Relaxed point defects in NiPt2Hf3 (Cmcm)

Each is one defect in a periodic cell, named by the atoms that it adds and removes. Nearby atoms may have rearranged, and its site needn't be the most stable one. Unless it was free, the lattice is the bulk crystal's, which may come from another functional.

One Ni vacancy (Hf54Ni17Pt36), relaxed in r2SCAN:
107
Lattice="9.9987 0 0 0 0 -12.712 -24.9968 15.1625 0" pbc="T T T"
Ni 3.372 0.792 -11.653
Ni 6.627 0.792 -11.653
Hf -3.334 3.443 -11.653
Hf 3.334 3.443 -11.653
Hf 0 3.556 -11.653
Pt -8.357 5.927 -11.653
Pt -4.999 5.948 -11.653
Pt -1.642 5.927 -11.653
Hf -11.664 8.697 -11.653
Hf -8.334 8.697 -11.653
Hf -4.999 8.716 -11.653
Pt -9.999 11.116 -11.653
Pt -16.676 11.176 -11.653
Pt -13.32 11.176 -11.653
Hf -19.997 13.845 -11.653
Hf -16.642 13.934 -11.653
Hf -13.354 13.934 -11.653
Hf -14.998 11.729 -9.56
Hf -1.722 1.271 -9.469
Hf 1.722 1.271 -9.469
Hf 4.999 1.293 -9.515
Pt -4.999 4.037 -9.538
Pt -1.65 4.004 -9.536
Pt 1.65 4.004 -9.536
Hf -9.999 6.471 -9.513
Hf -6.667 6.464 -9.547
Hf -3.331 6.464 -9.547
Pt -13.329 9.233 -9.544
Pt -9.999 9.217 -9.529
Pt -6.669 9.233 -9.544
Hf -18.333 11.704 -9.531
Hf -11.663 11.704 -9.531
Ni -21.646 14.361 -9.524
Ni -18.349 14.361 -9.524
Ni -14.998 14.423 -9.526
Ni 0 0.781 -7.405
Ni 3.344 0.799 -7.409
Ni 6.655 0.799 -7.409
Hf -3.335 3.473 -7.42
Hf 0 3.456 -7.404
Hf 3.335 3.473 -7.42
Pt -8.322 5.935 -7.421
Pt -4.999 5.949 -7.422
Pt -1.677 5.935 -7.421
Hf -11.672 8.696 -7.415
Hf -8.326 8.696 -7.415
Hf -4.999 8.702 -7.432
Pt -16.651 11.136 -7.423
Pt -13.345 11.136 -7.423
Pt -9.999 11.119 -7.41
Hf -19.997 13.849 -7.393
Hf -16.681 13.861 -7.388
Hf -13.315 13.861 -7.388
Hf -1.673 1.302 -5.297
Hf 1.673 1.302 -5.297
Hf 4.999 1.308 -5.297
Pt -4.999 4.043 -5.297
Pt -1.676 4.034 -5.297
Pt 1.676 4.034 -5.297
Hf -9.999 6.449 -5.297
Hf -6.663 6.473 -5.297
Hf -3.335 6.473 -5.297
Pt -13.346 9.224 -5.297
Pt -9.999 9.203 -5.297
Pt -6.652 9.224 -5.297
Hf -18.327 11.676 -5.297
Hf -14.998 11.695 -5.297
Hf -11.669 11.676 -5.297
Ni -21.658 14.361 -5.297
Ni -18.337 14.361 -5.297
Ni -14.998 14.363 -5.297
Ni 0 0.781 -3.188
Ni 3.344 0.799 -3.185
Ni 6.655 0.799 -3.185
Hf -3.335 3.473 -3.174
Hf 0 3.456 -3.189
Hf 3.335 3.473 -3.174
Pt -8.322 5.935 -3.172
Pt -4.999 5.949 -3.171
Pt -1.677 5.935 -3.172
Hf -11.672 8.696 -3.178
Hf -8.326 8.696 -3.178
Hf -4.999 8.702 -3.161
Pt -16.651 11.136 -3.17
Pt -13.345 11.136 -3.17
Pt -9.999 11.119 -3.183
Hf -19.997 13.849 -3.2
Hf -16.681 13.861 -3.205
Hf -13.315 13.861 -3.205
Hf -1.722 1.271 -1.124
Hf 1.722 1.271 -1.124
Hf 4.999 1.293 -1.078
Pt -4.999 4.037 -1.055
Pt -1.65 4.004 -1.057
Pt 1.65 4.004 -1.057
Hf -9.999 6.471 -1.08
Pt -9.999 9.217 -1.064
Hf -18.333 11.704 -1.062
Hf -11.663 11.704 -1.062
Ni -21.646 14.361 -1.07
Ni -18.349 14.361 -1.07
Ni -14.998 14.423 -1.067
Hf -6.667 6.464 -1.046
Hf -3.331 6.464 -1.046
Pt -13.329 9.233 -1.049
Pt -6.669 9.233 -1.049
Hf -14.998 11.729 -1.034
